Relaxed surfaces of MnPtB (Cmcm)

Miller indices refer to the conventional cell with roughly a = 2.9 Å, b = 14.9 Å, c = 2.9 Å. A slab's termination, or an adsorbate's site, needn't be the most stable one. Unless it was free, the lattice is the bulk crystal's, which may come from another functional.

A (150) slab (12 B, 12 Mn and 12 Pt atoms), relaxed in r2SCAN:
36
Lattice="3.0616 0 0 0 10.7602 0 0 0 25.5012" pbc="T T F"
Mn 2.296 2.143 7.349
B 2.296 10.563 7.261
Pt 0.765 4.304 7.44
Pt 2.296 6.631 7.521
B 0.765 0.366 7.59
Mn 0.765 8.864 7.567
B 2.296 7.96 9.173
Pt 0.765 1.591 9.488
Mn 2.296 10.212 9.489
Pt 2.296 3.941 9.722
Mn 0.765 6.134 9.666
B 0.765 8.457 9.889
B 2.296 5.306 11.351
Mn 2.296 7.592 11.5
Pt 0.765 9.775 11.597
Pt 2.296 1.375 11.845
Mn 0.765 3.581 11.844
B 0.765 5.872 12.014
B 2.296 2.752 13.488
Mn 2.296 5.043 13.658
Pt 0.765 7.25 13.656
Pt 2.296 9.61 13.903
Mn 0.765 1.033 14.002
B 0.765 3.318 14.15
B 2.296 0.167 15.612
Mn 2.296 2.491 15.835
Pt 0.765 4.683 15.78
Pt 2.296 7.033 16.014
Mn 0.765 9.173 16.012
B 0.765 0.664 16.329
B 2.296 8.258 17.913
Mn 2.296 10.52 17.934
Pt 0.765 1.992 17.98
Pt 2.296 4.32 18.062
Mn 0.765 6.481 18.153
B 0.765 8.821 18.24
